Relaxed crystal structures

Ba2YBiO6 (R-3), relaxed in r2SCAN:
{"group": "R-3", "cell": {"a": 6.09, "c": 14.819}, "sites": [["Ba", "6c", 0, 0, 0.2505], ["Y", "3a", 0, 0, 0], ["Bi", "3b", 0, 0, 0.5], ["O", "18f", 0.0109, 0.4621, 0.2479]]}
